Relaxed structures: Fm-3m ScSb(100) on Fm-3m CdF2(110)

6 cells of ScSb(100) on 5 of CdF2(110), with [01-3] along [1-11]; the film is strained by +2.4% and −3.5% in the plane and +0.4% along its normal. The learned potential PET-MAD placed the film on the substrate, for up to three pairs of terminations. DFT then relaxed up to 6 Å on each side of the interface, with the rest of the substrate held and the rest of the film rigid, and the same atoms of each slab alone.

The interface (50 Cd, 100 F, 24 Sb and 24 Sc atoms), relaxed in r2SCAN+rVV10:
198
Lattice="-7.6063 5.3784 0 -3.8031 -10.7569 0 0 0 43.2" pbc="T T F"
F -3.8 -9.34 7.186
F -7.609 -6.793 7.18
F -3.805 -6.793 7.18
F -7.603 -3.961 7.186
F -3.8 -3.961 7.186
F -7.609 -1.414 7.18
F -3.805 -1.414 7.18
F -7.603 1.417 7.186
F -3.8 1.417 7.186
F -7.609 3.964 7.18
Cd -5.704 -8.066 7.377
Cd -9.507 -2.688 7.377
Cd -5.704 -2.688 7.377
Cd -1.9 -2.688 7.377
Cd -5.704 2.69 7.377
Cd -7.607 -5.379 9.027
Cd -3.804 -5.379 9.027
Cd -7.607 -0.001 9.027
Cd -3.804 -0.001 9.027
Cd -0.001 -0.001 9.027
F -9.51 -6.698 9.162
F -5.707 -6.698 9.162
F -9.508 -4.06 9.159
F -5.705 -4.06 9.159
F -1.901 -4.06 9.159
F -9.51 -1.32 9.162
F -5.707 -1.32 9.162
F -1.903 -1.32 9.162
F -5.705 1.318 9.159
F -1.901 1.318 9.159
F -3.804 -9.415 11.007
Cd -5.706 -8.068 11.043
F -7.608 -6.723 11.007
F -3.805 -6.723 11.007
F -7.607 -4.036 11.007
F -3.804 -4.036 11.007
Cd -9.509 -2.69 11.043
Cd -5.706 -2.69 11.043
Cd -1.903 -2.69 11.043
F -7.608 -1.345 11.007
F -3.805 -1.345 11.007
F -7.608 1.342 11.007
F -3.804 1.342 11.007
Cd -5.706 2.689 11.043
F -7.608 4.034 11.007
F -5.705 -6.723 12.908
Cd -7.606 -5.378 12.908
Cd -3.803 -5.378 12.908
F -9.508 -4.034 12.908
F -5.705 -4.034 12.908
F -1.902 -4.034 12.908
F -9.508 -1.345 12.908
F -5.705 -1.345 12.908
F -1.902 -1.345 12.908
Cd -7.606 0 12.908
Cd -3.803 0 12.908
Cd 0 0 12.908
F -5.705 1.345 12.908
F -1.902 1.345 12.908
F -5.705 4.034 12.908
F -3.803 -9.412 14.81
Cd -5.705 -8.068 14.81
F -7.606 -6.723 14.81
F -3.803 -6.723 14.81
F -7.606 -4.034 14.81
F -3.803 -4.034 14.81
Cd -9.508 -2.689 14.81
Cd -5.705 -2.689 14.81
Cd -1.902 -2.689 14.81
F -7.606 -1.345 14.81
F -3.803 -1.345 14.81
F -7.606 1.345 14.81
F -3.803 1.345 14.81
Cd -5.705 2.689 14.81
F -7.606 4.034 14.81
F -5.705 -6.723 16.712
Cd -7.606 -5.378 16.712
Cd -3.803 -5.378 16.712
F -9.508 -4.034 16.712
F -5.705 -4.034 16.712
F -1.902 -4.034 16.712
F -9.508 -1.345 16.712
F -5.705 -1.345 16.712
F -1.902 -1.345 16.712
Cd -7.606 0 16.712
Cd -3.803 0 16.712
Cd 0 0 16.712
F -5.705 1.345 16.712
F -1.902 1.345 16.712
F -5.705 4.034 16.712
F -3.803 -9.412 18.613
Cd -5.705 -8.068 18.613
F -7.606 -6.723 18.613
F -3.803 -6.723 18.613
F -7.606 -4.034 18.613
F -3.803 -4.034 18.613
Cd -9.508 -2.689 18.613
Cd -5.705 -2.689 18.613
Cd -1.902 -2.689 18.613
F -7.606 -1.345 18.613
F -3.803 -1.345 18.613
F -7.606 1.345 18.613
F -3.803 1.345 18.613
Cd -5.705 2.689 18.613
F -7.606 4.034 18.613
F -5.744 -4.019 20.404
F -5.674 -6.712 20.511
Cd -7.603 -5.382 20.504
Cd -3.807 -5.404 20.521
F -1.932 -4.093 20.459
F -9.411 -1.416 20.535
Cd -7.607 -0.021 20.509
Cd -3.762 0.029 20.529
F -5.629 1.344 20.519
F -1.897 1.342 20.453
F -5.828 4.046 20.477
F -9.533 -4.08 20.557
F -1.979 -1.394 20.614
F -5.644 -1.286 20.603
Cd -0.059 -0.008 20.562
F -7.732 -6.844 22.22
F -7.618 1.404 22.237
F -3.999 -4.005 22.272
Cd -5.746 2.734 22.345
Cd -5.788 -8.02 22.38
F -3.623 -6.902 22.372
F -7.335 -3.943 22.392
Cd -1.987 -2.889 22.429
Cd -9.432 -2.834 22.423
Cd -5.628 -2.581 22.422
F -4.111 -9.471 22.547
F -3.581 1.176 22.518
F -7.724 4.002 22.536
F -7.586 -1.343 22.627
F -3.719 -1.445 22.847
F -9.395 -4.896 23.398
F -2.065 -4.847 23.584
F -5.751 -6.233 23.7
F -5.733 1.273 23.954
Cd -11.326 -5.431 24.317
Cd -7.653 0.264 24.326
Cd -3.688 -6.047 24.447
Cd -7.37 -4.915 24.38
Cd -3.993 0.028 24.529
F -9.876 -2.567 24.771
F -5.987 -1.309 24.898
F -1.986 1.069 24.922
F -8.076 2.711 24.87
F -8.276 -6.827 25.072
F -4.495 -4.034 25.05
Sc -9.915 -2.693 26.812
Sc -7.986 2.668 26.841
Sb -5.098 -7.078 26.93
Sb -7.167 -3.73 26.913
Sb -3.168 -1.695 26.901
Sc -6.106 -1.067 26.947
Sb -8.957 -0.015 26.893
Sc -8.051 -6.508 26.997
Sb -10.811 -5.402 27.005
Sc -4.226 -4.33 26.983
Sc -2.197 0.987 26.985
Sb -5.157 1.59 27.041
Sc -5.093 -7.167 29.893
Sc -10.847 -5.414 29.942
Sc -7.07 -3.666 29.902
Sb -9.881 -2.724 29.902
Sc -3.216 -1.782 29.884
Sb -6.109 -0.986 29.939
Sc -8.926 -0.035 29.898
Sc -5.148 1.713 29.932
Sb -7.992 2.655 29.918
Sb -7.998 -6.352 29.972
Sb -4.169 -4.47 29.951
Sb -2.256 0.903 29.96
Sb -5.134 -7.208 32.819
Sb -10.839 -5.415 32.819
Sb -7.036 -3.622 32.819
Sb -3.233 -1.829 32.819
Sb -8.938 -0.037 32.819
Sb -5.134 1.756 32.819
Sc -7.986 -6.312 32.917
Sc -4.182 -4.519 32.917
Sc -9.887 -2.726 32.917
Sc -6.084 -0.934 32.917
Sc -2.281 0.859 32.917
Sc -7.986 2.652 32.917
Sc -5.134 -7.202 35.649
Sc -10.839 -5.409 35.649
Sc -7.036 -3.616 35.649
Sc -3.233 -1.823 35.649
Sc -8.937 -0.03 35.649
Sc -5.134 1.762 35.649
Sb -7.985 -6.309 35.967
Sb -4.182 -4.516 35.967
Sb -9.886 -2.723 35.967
Sb -6.083 -0.93 35.967
Sb -2.28 0.863 35.967
Sb -7.985 2.655 35.967

The strained slab of Fm-3m ScSb(100) alone (24 Sb and 24 Sc atoms), relaxed in r2SCAN+rVV10:
48
Lattice="-7.6063 5.3784 0 -3.8031 -10.7569 0 0 0 22.4" pbc="T T F"
Sb -5.16 -7.207 6.663
Sb -10.864 -5.415 6.663
Sb -7.061 -3.622 6.663
Sb -3.258 -1.829 6.663
Sb -8.963 -0.036 6.663
Sb -5.16 1.757 6.663
Sc -8.013 -6.311 6.946
Sc -4.21 -4.518 6.946
Sc -9.914 -2.725 6.946
Sc -6.111 -0.932 6.946
Sc -2.308 0.86 6.946
Sc -8.013 2.653 6.946
Sc -5.162 -7.21 9.667
Sc -10.867 -5.418 9.667
Sc -7.064 -3.625 9.667
Sc -3.26 -1.832 9.667
Sc -8.965 -0.039 9.667
Sc -5.162 1.754 9.667
Sb -8.015 -6.314 9.795
Sb -4.212 -4.521 9.795
Sb -9.916 -2.728 9.795
Sb -6.113 -0.935 9.795
Sb -2.31 0.857 9.795
Sb -8.015 2.65 9.795
Sb -5.166 -7.215 12.628
Sb -10.87 -5.422 12.628
Sb -7.067 -3.629 12.628
Sb -3.264 -1.837 12.628
Sb -8.969 -0.044 12.628
Sb -5.166 1.749 12.628
Sc -8.017 -6.319 12.726
Sc -4.214 -4.526 12.726
Sc -9.919 -2.734 12.726
Sc -6.115 -0.941 12.726
Sc -2.312 0.852 12.726
Sc -8.017 2.645 12.726
Sc -5.166 -7.209 15.457
Sc -10.87 -5.416 15.457
Sc -7.067 -3.623 15.457
Sc -3.264 -1.83 15.457
Sc -8.969 -0.037 15.457
Sc -5.166 1.755 15.457
Sb -8.016 -6.316 15.775
Sb -4.213 -4.523 15.775
Sb -9.918 -2.73 15.775
Sb -6.115 -0.937 15.775
Sb -2.311 0.856 15.775
Sb -8.016 2.648 15.775
